Relaxed point defects in In2SnO5 (Pnma)

Each is one defect in a periodic cell, named by the atoms that it adds and removes. Nearby atoms may have rearranged, and its site needn't be the most stable one. Unless it was free, the lattice is the bulk crystal's, which may come from another functional.

Ce in place of one In atom (CeIn31O80Sn16, charge +1), loosely relaxed in HSE06:
128
Lattice="7.239 -7.3509 0 7.239 7.3509 0 0 0 15.129" pbc="T T T"
O 8.197 -4.419 0.116
O 8.314 -0.878 0.128
O 8.311 2.717 0.128
O 8.197 6.263 0.117
O 11.478 -0.936 0.592
O 4.067 -0.846 0.591
O 4.075 2.684 0.588
O 11.474 2.774 0.593
Sn 4.484 -2.707 1.073
Sn 11.737 0.92 1.083
Sn 4.486 4.546 1.074
Sn 4.556 0.919 1.19
Ce 7.987 -6.43 1.291
In 7.873 -2.67 1.398
In 7.938 0.919 1.404
In 7.874 4.509 1.398
O 2.821 -2.764 2.312
O 10.061 -2.755 2.313
O 10.071 0.915 2.31
O 2.868 0.916 2.388
O 13.104 0.924 2.55
O 5.832 -2.711 2.568
O 5.883 0.921 2.637
O 5.833 4.555 2.569
O 7.92 -4.561 2.806
O 7.918 -0.908 2.806
O 7.919 2.743 2.806
O 7.92 6.396 2.806
In 9.815 -0.917 3.634
In 9.816 2.755 3.634
In 9.802 -4.549 3.684
In 2.564 -0.965 3.683
In 6.184 -4.575 3.936
In 13.423 -0.939 3.937
In 6.2 -0.922 3.977
In 6.201 2.758 3.977
O 4.297 -0.927 4.803
O 11.536 -0.923 4.769
O 4.298 2.76 4.802
O 11.537 2.759 4.77
O 9.455 -2.742 4.978
O 2.204 0.921 4.965
O 9.461 0.922 4.968
O 9.453 4.585 4.977
O 6.428 -6.435 5.226
O 6.44 -2.761 5.246
O 6.438 4.593 5.247
O 6.432 0.915 5.268
In 4.3 -2.757 6.19
In 11.538 -2.755 6.19
In 4.291 0.92 6.188
In 11.538 0.92 6.167
Sn 8.117 -6.432 6.456
Sn 8.13 -2.753 6.477
Sn 8.14 0.92 6.47
Sn 8.13 4.591 6.477
O 7.775 -4.593 6.932
O 7.768 -0.916 6.932
O 7.766 2.754 6.931
O 7.774 6.431 6.931
O 4.661 -4.591 7.43
O 11.899 -0.922 7.43
O 4.654 -0.918 7.461
O 4.654 2.755 7.46
O 9.828 -2.751 7.692
O 2.583 0.921 7.678
O 9.837 0.923 7.687
O 9.828 4.595 7.691
O 6.696 -6.43 8.173
O 6.706 -2.751 8.186
O 6.718 0.921 8.199
O 6.707 4.594 8.187
Sn 6.359 -4.592 8.658
Sn 6.363 -0.915 8.669
Sn 6.362 2.757 8.669
Sn 6.358 6.434 8.659
In 2.94 -0.91 8.954
In 10.205 -0.916 8.957
In 2.941 2.751 8.954
In 10.205 2.76 8.958
O 8.047 -4.585 9.873
O 8.067 -0.911 9.877
O 8.066 2.761 9.876
O 8.046 6.435 9.875
O 5.026 -4.583 10.147
O 12.264 -0.93 10.147
O 5.047 -0.91 10.174
O 5.045 2.747 10.173
O 10.194 -2.771 10.349
O 2.955 -2.734 10.349
O 2.941 0.922 10.34
O 10.207 0.924 10.349
In 8.297 -2.74 11.181
In 1.05 0.922 11.186
In 8.318 0.923 11.191
In 8.297 4.583 11.181
In 4.674 -2.73 11.48
In 4.689 0.921 11.465
In 11.932 0.922 11.48
In 4.674 4.574 11.479
O 6.569 -6.428 12.328
O 6.559 -2.699 12.317
O 6.59 0.923 12.341
O 6.557 4.542 12.317
O 8.605 -4.563 12.529
O 1.367 -0.952 12.53
O 8.669 -0.915 12.537
O 8.669 2.752 12.537
O 11.692 -0.938 12.796
O 4.387 -0.82 12.827
O 4.384 2.664 12.824
O 11.69 2.786 12.796
In 6.54 -4.521 13.687
In 6.591 -0.88 13.723
In 6.59 2.721 13.724
In 6.54 6.364 13.687
Sn 9.95 -4.596 14.006
Sn 2.711 -0.912 14.007
Sn 10.004 -0.92 14.023
Sn 10.003 2.761 14.023
O 10.349 -2.764 14.488
O 3.105 -2.744 14.49
O 10.388 0.921 14.484
O 2.512 0.922 14.659
O 6.164 -2.644 14.974
O 6.193 0.92 15.028
O 13.477 0.923 14.962
O 6.164 4.484 14.974

Ce in place of one In atom (CeIn31O80Sn16, atomic moments summing to 1 μB), relaxed in HSE06:
128
Lattice="7.239 -7.3509 0 7.239 7.3509 0 0 0 15.129" pbc="T T T"
O 8.195 -4.319 0.036
O 8.19 6.16 0.037
O 8.31 -0.89 0.128
O 8.307 2.726 0.127
O 11.438 -0.945 0.617
O 4.019 -0.826 0.6
O 4.022 2.663 0.596
O 11.434 2.78 0.616
Sn 4.473 -2.692 1.063
Sn 11.739 0.918 1.067
Sn 4.473 4.528 1.063
Sn 4.577 0.919 1.212
Ce 8.014 -6.429 1.301
In 7.86 -2.676 1.407
In 7.956 0.918 1.406
In 7.858 4.512 1.407
O 2.828 -2.762 2.31
O 10.069 -2.755 2.311
O 10.053 0.915 2.3
O 2.974 0.921 2.478
O 5.806 -2.69 2.57
O 5.936 0.919 2.63
O 13.035 0.922 2.594
O 5.806 4.528 2.571
O 7.924 -4.473 2.843
O 7.926 -0.922 2.811
O 7.926 2.756 2.811
O 7.92 6.312 2.84
In 9.829 -0.922 3.619
In 9.828 2.758 3.62
In 9.814 -4.55 3.683
In 2.574 -0.961 3.68
In 6.178 -4.578 3.925
In 13.415 -0.936 3.926
In 6.203 -0.924 3.976
In 6.205 2.76 3.976
O 4.302 -0.921 4.815
O 11.538 -0.929 4.775
O 4.304 2.758 4.815
O 11.54 2.765 4.774
O 9.474 -2.735 4.991
O 2.194 0.924 4.978
O 9.472 0.923 4.968
O 9.474 4.581 4.99
O 6.422 -6.436 5.237
O 6.436 -2.75 5.253
O 6.439 0.916 5.273
O 6.436 4.585 5.254
In 4.299 -2.754 6.189
In 11.538 -2.757 6.19
In 4.279 0.921 6.184
In 11.542 0.92 6.165
Sn 8.108 -6.43 6.461
Sn 8.131 -2.75 6.471
Sn 8.148 0.92 6.468
Sn 8.131 4.592 6.471
O 7.77 -4.588 6.936
O 7.785 -0.913 6.945
O 7.782 2.754 6.942
O 7.777 6.43 6.941
O 4.658 -4.586 7.43
O 11.897 -0.924 7.431
O 4.654 -0.907 7.469
O 4.656 2.748 7.467
O 9.826 -2.755 7.699
O 2.574 0.925 7.682
O 9.843 0.924 7.692
O 9.827 4.599 7.699
O 6.678 -6.429 8.169
O 6.695 -2.746 8.179
O 6.732 0.922 8.211
O 6.697 4.591 8.179
Sn 6.357 -4.587 8.657
Sn 6.365 -0.912 8.675
Sn 6.365 2.757 8.674
Sn 6.358 6.431 8.658
In 2.941 -0.909 8.951
In 10.208 -0.919 8.959
In 2.945 2.754 8.954
In 10.209 2.764 8.96
O 8.052 -4.58 9.853
O 8.069 -0.916 9.883
O 8.069 2.767 9.882
O 8.052 6.433 9.854
O 5.026 -4.579 10.147
O 12.266 -0.933 10.147
O 5.054 -0.91 10.182
O 5.051 2.749 10.18
O 2.954 0.924 10.329
O 10.2 -2.766 10.353
O 2.962 -2.735 10.353
O 10.209 0.925 10.35
In 8.3 -2.75 11.185
In 1.064 0.923 11.173
In 8.323 0.923 11.198
In 8.3 4.594 11.185
In 4.669 -2.73 11.503
In 4.689 0.92 11.477
In 11.937 0.922 11.484
In 4.668 4.574 11.501
O 6.587 -6.426 12.299
O 6.56 -2.71 12.326
O 6.598 0.923 12.346
O 6.558 4.555 12.325
O 8.629 -4.565 12.476
O 1.391 -0.948 12.476
O 8.666 -0.919 12.539
O 8.665 2.757 12.539
O 11.685 -0.916 12.788
O 4.396 -0.816 12.827
O 4.392 2.657 12.822
O 11.686 2.764 12.789
In 6.537 -4.539 13.697
In 6.584 -0.885 13.726
In 6.584 2.726 13.726
In 6.534 6.38 13.696
Sn 9.93 -4.59 13.99
Sn 2.69 -0.924 13.991
Sn 10 -0.924 14.028
Sn 10 2.761 14.029
O 10.425 -2.767 14.416
O 3.182 -2.747 14.418
O 10.35 0.918 14.495
O 2.484 0.918 14.586
O 13.388 0.92 14.896
O 6.134 -2.618 14.981
O 6.193 0.92 15.031
O 6.132 4.458 14.979

Mn in place of one In atom (In31MnO80Sn16, charge +4), loosely relaxed in r2SCAN:
128
Lattice="7.239 -7.3509 0 7.239 7.3509 0 0 0 15.129" pbc="T T T"
O 8.372 -0.863 0.117
O 8.373 2.685 0.121
O 8.173 -4.415 0.159
O 8.176 6.251 0.178
O 11.652 -0.968 0.491
O 11.66 2.79 0.492
O 3.975 -0.855 0.594
O 3.97 2.685 0.587
Sn 11.896 0.911 0.963
Sn 4.504 -2.686 1.06
Sn 4.504 4.511 1.061
In 8.041 -6.437 1.234
Sn 4.473 0.916 1.152
In 7.924 -2.683 1.427
In 7.945 0.913 1.372
In 7.928 4.512 1.434
O 10.199 0.913 2.23
O 2.855 -2.83 2.279
O 10.089 -2.694 2.274
O 2.823 0.916 2.416
O 13.248 0.912 2.459
O 5.848 -2.715 2.582
O 5.825 0.918 2.612
O 5.839 4.546 2.59
O 7.997 -4.551 2.782
O 7.943 -0.869 2.776
O 7.942 2.704 2.779
O 7.997 6.377 2.792
In 9.876 -0.862 3.522
In 9.876 2.689 3.521
In 9.859 -4.595 3.621
In 2.621 -0.926 3.616
In 6.261 -4.642 3.843
In 13.498 -0.875 3.847
In 6.198 -0.914 3.88
In 6.195 2.748 3.882
O 11.597 -0.838 4.682
O 11.599 2.673 4.675
O 4.335 -0.934 4.788
O 4.334 2.77 4.795
O 9.566 -2.711 4.895
O 9.566 4.546 4.898
O 9.41 0.917 4.978
O 6.512 -2.841 5.233
O 2.312 0.921 5.171
O 6.432 0.92 5.221
O 6.513 4.685 5.241
O 6.545 -6.433 5.287
In 4.337 -2.845 6.008
In 11.58 -2.664 6.016
In 11.514 0.919 6.07
In 4.406 0.917 6.19
Sn 8.229 -2.732 6.333
Sn 8.23 4.578 6.338
Sn 8.043 0.922 6.486
Sn 8.145 -6.429 6.599
O 7.657 -0.994 7.03
O 7.66 2.838 7.034
O 7.886 -4.488 7.205
O 7.901 6.335 7.221
O 4.696 -4.591 7.315
O 11.941 -0.916 7.331
O 4.753 -1.233 7.416
O 4.758 3.084 7.423
O 9.832 -2.593 7.622
O 9.779 0.922 7.648
O 9.833 4.435 7.625
O 2.742 0.923 7.884
O 6.332 0.923 7.974
O 6.725 -6.424 8.227
Sn 6.228 -4.556 8.594
Sn 13.479 -0.943 8.612
Sn 6.341 -0.931 8.711
Sn 6.343 2.777 8.716
In 3.042 -1.126 8.758
In 3.05 2.972 8.762
In 10.125 -0.84 8.967
In 10.119 2.685 8.969
O 6.878 -2.824 9.219
O 6.89 4.67 9.225
O 8.276 -5.095 9.935
O 8.012 -0.679 9.873
O 8.014 2.516 9.876
O 0.991 -0.353 9.96
O 4.922 -4.643 10.101
O 12.172 -0.859 10.113
O 4.783 -0.712 10.072
O 4.786 2.552 10.075
O 10.059 -2.759 10.296
O 2.81 -2.734 10.297
O 10.186 0.92 10.334
Mn 0.998 0.96 10.944
In 8.145 -2.546 11.18
In 8.142 4.377 11.192
In 8.33 0.915 11.295
In 4.53 -2.696 11.492
In 4.645 0.914 11.524
In 11.907 0.917 11.469
In 4.524 4.529 11.508
O 2.391 0.91 11.724
O 6.858 -6.405 11.814
O 6.39 -2.456 12.291
O 6.381 4.268 12.295
O 6.544 0.911 12.397
O 8.731 -0.879 12.516
O 8.727 2.705 12.522
O 8.341 -4.253 12.559
O 8.337 6.032 12.601
O 11.781 2.725 12.747
O 11.79 -0.891 12.75
O 4.207 -0.819 12.756
O 4.199 2.636 12.75
In 6.497 -4.365 13.819
In 6.563 -0.837 13.759
In 6.573 2.66 13.763
In 6.501 6.185 13.83
Sn 9.787 -4.588 13.961
Sn 2.552 -0.939 13.97
Sn 10.047 -0.924 14.025
Sn 10.047 2.751 14.028
O 10.459 -2.78 14.354
O 3.211 -2.747 14.385
O 10.494 0.913 14.444
O 2.479 0.913 14.627
O 13.56 0.912 14.734
O 6.197 -2.542 15.008
O 6.164 0.913 15.049
O 6.203 4.366 15.017

Mn in place of one In atom (In31MnO80Sn16, charge +2, atomic moments summing to 1.9 μB), loosely relaxed in r2SCAN:
128
Lattice="7.239 -7.3509 0 7.239 7.3509 0 0 0 15.129" pbc="T T T"
O 8.191 6.314 0.002
O 8.321 -0.852 0.083
O 8.355 2.693 0.089
O 8.29 -4.446 0.236
O 11.918 -0.916 0.499
O 4.006 -0.882 0.646
O 11.497 2.783 0.554
O 4.027 2.76 0.673
Sn 11.742 -2.758 1.147
Sn 4.533 -2.719 1.064
Sn 4.472 0.942 1.124
Sn 11.844 0.944 1.061
In 7.997 -6.372 1.322
In 7.935 -2.669 1.417
In 7.921 0.928 1.357
In 7.936 4.53 1.388
O 2.833 -2.805 2.238
O 10.076 -2.626 2.331
O 10.161 0.887 2.284
O 2.806 0.942 2.381
O 5.882 -2.739 2.546
O 5.827 0.945 2.583
O 13.182 0.951 2.558
O 5.837 4.59 2.648
O 7.933 2.731 2.749
O 7.96 6.417 2.696
O 7.972 -4.559 2.832
O 7.923 -0.848 2.766
In 9.87 2.724 3.546
In 2.607 -0.921 3.583
In 9.807 -0.85 3.645
In 9.82 -4.555 3.658
In 6.244 -4.624 3.913
In 6.198 -0.891 3.891
In 13.476 -0.896 3.883
In 6.185 2.773 3.895
O 4.337 -0.965 4.708
O 11.589 2.711 4.74
O 11.557 -0.852 4.762
O 4.29 2.794 4.776
O 9.524 4.566 4.822
O 9.471 -2.693 4.965
O 9.399 1.012 4.972
O 2.293 0.802 5.133
O 6.478 -2.798 5.17
O 6.414 1.013 5.212
O 6.496 4.659 5.245
O 6.543 -6.537 5.298
In 4.46 -2.828 6.14
In 11.469 -2.696 6.106
In 11.543 0.898 6.128
In 4.32 0.934 6.171
Sn 8.253 4.551 6.287
Sn 8.098 -2.721 6.444
Sn 8.043 1.01 6.484
Sn 0.917 0.825 6.601
O 7.665 -0.869 6.865
O 7.932 -4.603 6.97
O 7.614 2.902 7.092
O 7.86 6.22 7.249
O 4.585 -0.935 7.318
O 4.733 -4.765 7.413
O 11.963 -0.975 7.419
O 4.592 2.938 7.414
O 9.92 4.427 7.56
O 9.762 -2.6 7.678
O 9.767 0.908 7.656
O 2.593 0.882 7.929
O 6.424 -2.752 7.956
O 6.439 0.938 8.005
O 6.846 -6.467 8.271
Sn 6.271 -0.91 8.609
Sn 6.428 -4.586 8.659
Sn 13.541 -0.949 8.69
Sn 6.195 2.742 8.706
In 2.965 -1.1 8.785
In 10.046 -4.442 8.905
In 10.263 2.651 8.926
In 10.171 -0.86 8.974
O 6.407 4.573 9.443
O 8.087 -4.27 9.761
O 7.922 -0.899 9.826
O 7.944 2.511 9.829
O 0.91 -0.886 9.947
O 5.061 -4.556 10.137
O 4.796 -0.839 10.056
O 4.701 2.467 10.081
O 12.236 -0.673 10.155
O 2.854 -2.867 10.262
O 10.241 -2.612 10.346
O 10.184 0.95 10.345
O 2.448 1.071 11.059
In 8.163 4.269 11.072
In 8.267 -2.703 11.188
In 8.267 0.857 11.17
Mn 1.095 0.151 11.32
In 4.762 4.636 11.38
In 4.575 -2.721 11.465
In 12.002 0.99 11.453
In 4.558 0.934 11.552
O 6.914 -6.622 12.032
O 6.446 -2.552 12.26
O 6.524 0.94 12.328
O 1.549 -1.15 12.368
O 6.571 4.567 12.398
O 8.655 -0.877 12.475
O 8.7 2.668 12.501
O 8.495 -4.174 12.723
O 4.342 -0.821 12.797
O 11.731 -0.85 12.775
O 11.785 2.691 12.787
O 4.383 2.782 12.822
In 6.552 -0.851 13.683
In 6.556 2.702 13.734
In 6.62 -4.382 13.781
Sn 9.984 -0.896 13.94
Sn 9.945 -4.498 14.036
Sn 10.036 2.714 14.005
In 6.328 6.307 13.98
Sn 2.717 -0.91 14.056
O 3.201 -2.769 14.34
O 10.436 0.879 14.546
O 10.423 -2.661 14.569
O 2.772 0.964 14.572
O 6.319 -6.306 14.86
O 6.203 -2.6 14.974
O 6.138 0.914 15.002
O 6.219 4.373 15.078

Mn in place of one In atom (In31MnO80Sn16, atomic moments summing to 3.8 μB), loosely relaxed in r2SCAN:
128
Lattice="7.239 -7.3509 0 7.239 7.3509 0 0 0 15.129" pbc="T T T"
O 8.283 -4.613 0.135
O 1.045 -0.901 0.133
O 8.289 -0.909 0.126
O 8.29 2.748 0.125
O 4.134 -0.92 0.64
O 11.41 -0.92 0.595
O 4.133 2.758 0.641
O 11.41 2.759 0.592
Sn 11.775 0.92 1.034
Sn 4.528 -2.757 1.078
Sn 4.529 0.919 1.075
Sn 4.527 4.596 1.079
In 7.916 -6.432 1.372
In 7.95 -2.751 1.37
In 7.923 0.919 1.371
In 7.95 4.589 1.369
O 2.843 -2.778 2.318
O 10.081 -2.735 2.32
O 2.829 0.919 2.317
O 10.092 0.919 2.296
O 13.127 0.918 2.527
O 5.849 -2.764 2.595
O 5.846 0.919 2.595
O 5.846 4.601 2.596
O 7.94 -4.58 2.792
O 7.927 -0.923 2.78
O 7.927 2.763 2.779
O 7.94 6.416 2.792
In 9.848 -4.602 3.587
In 2.611 -0.912 3.584
In 9.832 -0.881 3.607
In 9.833 2.717 3.605
In 6.195 -4.592 3.902
In 6.204 -0.913 3.922
In 13.434 -0.923 3.902
In 6.203 2.751 3.921
O 4.311 -0.918 4.771
O 11.552 -0.863 4.783
O 11.553 2.696 4.782
O 4.31 2.754 4.771
O 9.52 -2.748 4.948
O 9.371 0.919 4.945
O 9.524 4.582 4.946
O 2.238 0.917 5.021
O 6.49 -6.434 5.197
O 6.43 0.919 5.243
O 6.468 -2.771 5.263
O 6.469 4.605 5.261
In 4.283 -2.754 6.148
In 11.518 -2.764 6.149
In 4.321 0.917 6.191
In 11.628 0.916 6.23
Sn 8.196 -2.765 6.419
Sn 8.199 4.599 6.413
Sn 8.1 -6.436 6.486
Sn 8.091 0.919 6.488
O 7.733 -4.558 7.024
O 7.705 -0.975 6.986
O 7.702 2.813 6.989
O 7.729 6.388 7.025
O 4.671 -4.472 7.448
O 4.662 -0.989 7.436
O 11.909 -1.046 7.449
O 4.661 2.821 7.436
O 9.853 0.918 7.645
O 9.796 -2.771 7.705
O 2.578 0.916 7.733
O 9.794 4.604 7.705
O 6.408 -6.434 7.957
O 6.566 0.916 8.049
Sn 6.346 -4.626 8.71
Sn 6.332 -0.908 8.689
Sn 13.584 -0.891 8.71
Sn 6.329 2.739 8.69
O 6.868 -2.765 8.878
O 6.851 4.597 8.898
In 2.909 -0.893 9.013
In 10.182 -0.912 8.983
In 2.906 2.724 9.013
In 10.183 2.745 8.983
O 8.042 -4.832 9.906
O 8.065 -0.763 9.861
O 0.805 -0.693 9.901
O 8.064 2.595 9.86
O 4.932 -0.823 10.146
O 4.929 2.65 10.147
O 4.96 -4.615 10.161
O 12.197 -0.897 10.162
O 10.129 -2.779 10.342
O 2.888 -2.74 10.342
O 10.208 0.918 10.358
O 2.801 0.914 10.541
In 8.157 -2.783 10.987
In 8.152 4.616 10.98
In 8.312 0.917 11.233
Mn 1.082 0.915 11.264
In 4.631 -2.757 11.479
In 4.626 0.916 11.547
In 11.938 0.917 11.49
In 4.634 4.591 11.477
O 6.664 -6.431 12.175
O 6.547 -2.748 12.273
O 6.548 4.586 12.275
O 6.545 0.917 12.352
O 8.599 -4.621 12.515
O 1.36 -0.88 12.512
O 8.62 -0.935 12.518
O 8.618 2.769 12.518
O 4.422 -0.956 12.811
O 11.684 -0.92 12.804
O 4.423 2.795 12.812
O 11.684 2.754 12.803
In 6.611 -4.59 13.665
In 6.591 -0.924 13.701
In 6.593 2.762 13.701
In 6.611 6.427 13.666
Sn 2.713 -0.917 13.991
Sn 9.972 -0.928 13.995
Sn 2.714 2.756 13.993
Sn 9.971 2.766 13.993
O 3.047 -2.751 14.528
O 10.284 -2.762 14.535
O 3.135 0.919 14.459
O 10.319 0.919 14.476
O 13.448 0.919 14.891
O 6.228 -2.755 14.97
O 6.218 0.92 14.993
O 6.228 4.593 14.972

Mn in place of one In atom (In31MnO80Sn16, charge +1, atomic moments summing to 2.9 μB), loosely relaxed in r2SCAN:
128
Lattice="7.239 -7.3509 0 7.239 7.3509 0 0 0 15.129" pbc="T T T"
O 8.274 -4.616 0.058
O 1.039 -0.892 0.056
O 8.29 -0.907 0.114
O 8.288 2.765 0.108
O 11.386 -0.918 0.586
O 4.141 2.768 0.636
O 11.397 2.776 0.555
O 4.1 -0.915 0.654
Sn 11.733 0.931 1.038
Sn 4.516 -2.749 1.077
Sn 11.739 -2.748 1.097
Sn 4.522 0.926 1.093
In 7.902 -6.427 1.358
In 7.936 -2.747 1.364
In 7.913 0.926 1.386
In 7.928 4.596 1.363
O 2.817 -2.781 2.288
O 10.045 -2.733 2.323
O 2.804 0.938 2.306
O 10.058 0.921 2.284
O 13.085 0.918 2.53
O 5.831 -2.766 2.597
O 5.828 0.928 2.618
O 5.803 4.613 2.626
O 7.913 -4.593 2.748
O 7.919 6.423 2.739
O 7.903 -0.919 2.771
O 7.899 2.782 2.763
In 9.803 -4.587 3.613
In 2.603 -0.907 3.553
In 9.814 2.719 3.598
In 9.783 -0.882 3.654
In 6.18 -4.596 3.891
In 6.2 -0.915 3.935
In 13.405 -0.919 3.879
In 6.177 2.768 3.918
O 4.307 -0.922 4.756
O 11.52 -0.87 4.803
O 11.542 2.688 4.772
O 4.28 2.774 4.789
O 9.317 0.961 4.907
O 9.524 4.599 4.915
O 9.442 -2.761 4.985
O 2.231 0.872 4.999
O 6.495 -6.479 5.194
O 6.444 -2.799 5.274
O 6.402 0.966 5.263
O 6.482 4.64 5.273
In 4.309 -2.759 6.137
In 11.471 -2.757 6.146
In 4.331 0.92 6.178
In 11.661 0.908 6.248
Sn 8.218 4.623 6.384
Sn 8.119 -2.787 6.506
Sn 0.877 0.859 6.472
Sn 8.089 0.964 6.483
O 7.747 -0.919 6.926
O 7.815 -4.651 7.031
O 7.718 2.861 7.04
O 7.779 6.37 7.155
O 4.655 -4.5 7.426
O 4.676 -0.966 7.418
O 11.925 -1.088 7.474
O 4.7 2.861 7.456
O 9.863 0.912 7.627
O 9.788 -2.783 7.727
O 2.622 0.907 7.732
O 9.823 4.61 7.687
O 13.582 0.902 7.94
O 6.611 0.932 8.1
O 6.875 -2.792 8.404
Sn 6.357 -0.922 8.649
Sn 6.335 -4.637 8.685
Sn 6.361 2.775 8.702
Sn 13.566 -0.877 8.759
In 10.184 2.743 8.942
In 2.952 -0.883 8.991
In 10.176 -0.937 8.962
In 2.961 2.73 8.99
O 6.891 4.636 9.118
O 8.049 -0.891 9.873
O 8.101 2.552 9.853
O 7.984 -4.869 9.967
O 0.751 -0.444 9.974
O 4.947 -4.54 10.134
O 4.981 -0.875 10.134
O 12.166 -0.895 10.188
O 4.98 2.65 10.168
O 10.2 0.904 10.329
O 10.161 -2.832 10.361
O 2.851 -2.661 10.351
O 2.826 0.949 10.526
In 8.16 4.492 11.005
In 8.258 -2.788 11.13
In 8.31 0.869 11.215
Mn 1.084 0.952 11.237
In 4.637 -2.744 11.483
In 4.655 0.918 11.542
In 11.913 0.933 11.483
In 4.689 4.604 11.486
O 6.642 -6.369 12.14
O 6.577 -2.809 12.3
O 6.613 4.669 12.331
O 8.675 -4.785 12.443
O 6.569 0.893 12.368
O 8.649 -0.97 12.509
O 1.401 -0.573 12.462
O 8.611 2.758 12.496
O 4.448 -0.952 12.79
O 11.699 -0.906 12.813
O 4.477 2.814 12.812
O 11.667 2.757 12.776
In 6.569 -4.604 13.677
In 6.591 -0.919 13.728
In 6.584 2.763 13.742
In 6.586 6.469 13.678
Sn 2.727 -0.871 13.966
Sn 9.983 -0.922 14.007
Sn 2.746 2.737 13.981
Sn 9.959 2.776 13.981
O 3.06 -2.722 14.428
O 3.23 0.929 14.444
O 10.277 -2.772 14.489
O 10.317 0.931 14.455
O 13.424 0.928 14.904
O 6.217 -2.742 14.979
O 6.222 0.917 15.021
O 6.213 4.606 15.006

Mn in place of one In atom (In31MnO80Sn16, charge +3, atomic moments summing to 1 μB), loosely relaxed in r2SCAN:
128
Lattice="7.239 -7.3509 0 7.239 7.3509 0 0 0 15.129" pbc="T T T"
O 8.325 -0.844 0.081
O 8.369 2.675 0.082
O 8.268 -4.417 0.245
O 11.961 -0.926 0.54
O 11.562 2.785 0.508
O 3.99 -0.884 0.656
O 3.984 2.749 0.687
Sn 4.544 -2.721 1.073
Sn 4.464 0.942 1.146
Sn 11.862 0.947 1.058
Sn 11.737 -2.776 1.163
In 8.009 -6.361 1.324
In 7.939 -2.656 1.434
In 7.918 0.93 1.364
In 7.934 4.506 1.402
O 2.844 -2.829 2.233
O 10.071 -2.618 2.334
O 10.184 0.898 2.281
O 2.801 0.936 2.398
O 5.903 -2.738 2.544
O 13.222 0.963 2.536
O 5.829 0.944 2.588
O 5.834 4.576 2.659
O 7.969 6.405 2.683
O 7.988 -4.562 2.84
O 7.932 -0.832 2.766
O 7.937 2.725 2.751
In 9.873 2.714 3.549
In 2.606 -0.928 3.588
In 9.814 -0.84 3.645
In 9.827 -4.549 3.667
In 6.26 -4.632 3.916
In 6.21 -0.895 3.891
In 13.491 -0.897 3.88
In 6.186 2.776 3.896
O 4.346 -0.982 4.691
O 11.6 2.703 4.735
O 11.569 -0.838 4.752
O 4.293 2.792 4.782
O 9.532 4.559 4.829
O 9.474 -2.682 4.965
O 9.396 1.019 4.971
O 6.481 -2.81 5.17
O 2.32 0.78 5.166
O 6.41 1.017 5.207
O 6.498 4.67 5.245
O 6.564 -6.545 5.3
In 4.453 -2.834 6.112
In 11.464 -2.684 6.088
In 11.542 0.903 6.118
In 4.343 0.924 6.158
Sn 8.252 4.552 6.29
Sn 8.095 -2.717 6.44
Sn 8.036 1.018 6.479
Sn 0.928 0.817 6.619
O 7.646 -0.862 6.851
O 7.964 -4.605 6.982
O 7.606 2.909 7.099
O 4.59 -0.952 7.293
O 7.867 6.211 7.278
O 4.748 -4.77 7.411
O 11.938 -0.966 7.416
O 4.577 2.968 7.416
O 9.757 0.916 7.648
O 9.927 4.411 7.552
O 9.747 -2.574 7.675
O 6.449 -2.755 7.97
O 2.591 0.872 7.973
O 6.394 0.945 7.978
O 6.861 -6.469 8.29
Sn 6.27 -0.905 8.589
Sn 6.437 -4.59 8.662
Sn 13.516 -0.944 8.671
Sn 6.177 2.747 8.702
In 2.985 -1.12 8.753
In 10.048 -4.41 8.865
In 10.276 2.653 8.902
In 10.148 -0.85 8.963
O 6.441 4.586 9.445
O 8.104 -4.28 9.77
O 7.914 -0.895 9.82
O 7.898 2.476 9.834
O 0.912 -0.822 9.976
O 4.784 -0.842 10.042
O 5.053 -4.543 10.133
O 4.674 2.47 10.072
O 12.26 -0.663 10.172
O 2.824 -2.856 10.265
O 10.242 -2.59 10.345
O 10.172 0.953 10.322
O 2.397 1.083 11.105
In 8.146 4.214 11.069
In 8.262 -2.695 11.187
In 8.262 0.838 11.167
Mn 1.094 0.158 11.34
In 11.955 0.996 11.448
In 4.748 4.651 11.404
In 4.561 -2.716 11.46
In 4.584 0.94 11.532
O 6.937 -6.575 11.929
O 6.429 -2.517 12.25
O 6.525 0.931 12.342
O 1.512 -1.115 12.376
O 6.575 4.553 12.408
O 8.671 -0.88 12.467
O 8.716 2.644 12.495
O 8.473 -4.151 12.741
O 11.749 -0.851 12.78
O 4.278 -0.794 12.763
O 11.802 2.68 12.777
O 4.359 2.767 12.815
In 6.556 -0.843 13.691
In 6.557 2.682 13.746
In 6.598 -4.354 13.811
Sn 9.98 -0.897 13.943
Sn 10.05 2.707 14.004
In 6.303 6.253 14.038
Sn 9.926 -4.496 14.052
Sn 2.715 -0.917 14.091
O 3.243 -2.773 14.286
O 10.467 0.87 14.547
O 10.456 -2.657 14.556
O 2.691 0.962 14.591
O 6.351 -6.332 14.82
O 6.198 -2.563 14.974
O 6.119 0.911 15.009
O 6.206 4.322 15.098
O 8.186 6.249 15.124
